Relaxed surfaces of Zr5Ge2Te2 (Cmce)

Miller indices refer to the conventional cell with roughly a = 14.7 Å, b = 7.3 Å, c = 7.2 Å. A slab's termination, or an adsorbate's site, needn't be the most stable one. Unless it was free, the lattice is the bulk crystal's, which may come from another functional.

A (100) slab (4 Ge, 4 Te and 10 Zr atoms), relaxed in RPBE:
18
Lattice="7.2828 0 0 0 7.3253 0 0 0 21.1003" pbc="T T F"
Te 0 0 7.446
Te 3.641 3.663 7.446
Zr 2.368 1.281 8.779
Zr 6.01 2.382 8.779
Zr 1.273 4.944 8.779
Zr 4.915 6.044 8.779
Zr 0 0 10.55
Ge 4.57 0.932 10.55
Ge 0.928 2.731 10.55
Zr 3.641 3.663 10.55
Ge 6.354 4.594 10.55
Ge 2.713 6.393 10.55
Zr 2.368 1.281 12.321
Zr 6.01 2.382 12.321
Zr 1.273 4.944 12.321
Zr 4.915 6.044 12.321
Te 0 0 13.655
Te 3.641 3.663 13.655

A (100) slab with H added as an adsorbate (4 Ge, 1 H, 4 Te and 10 Zr atoms), relaxed in RPBE with the first 12 atoms held:
19
Lattice="7.2828 0 0 0 7.3253 0 0 0 21.1003" pbc="T T F"
Te 0 0 6.196
Te 3.641 3.663 6.196
Zr 2.368 1.281 7.529
Zr 6.01 2.382 7.529
Zr 1.273 4.944 7.529
Zr 4.915 6.044 7.529
Zr 0 0 9.3
Ge 4.57 0.932 9.3
Ge 0.928 2.731 9.3
Zr 3.641 3.663 9.3
Ge 6.354 4.594 9.3
Ge 2.713 6.393 9.3
Zr 2.428 1.221 11.129
Zr 6.038 2.41 11.074
Zr 1.244 4.915 11.074
Zr 4.855 6.104 11.129
H 3.645 0.003 12.221
Te 0 0 12.417
Te 3.641 3.663 12.418
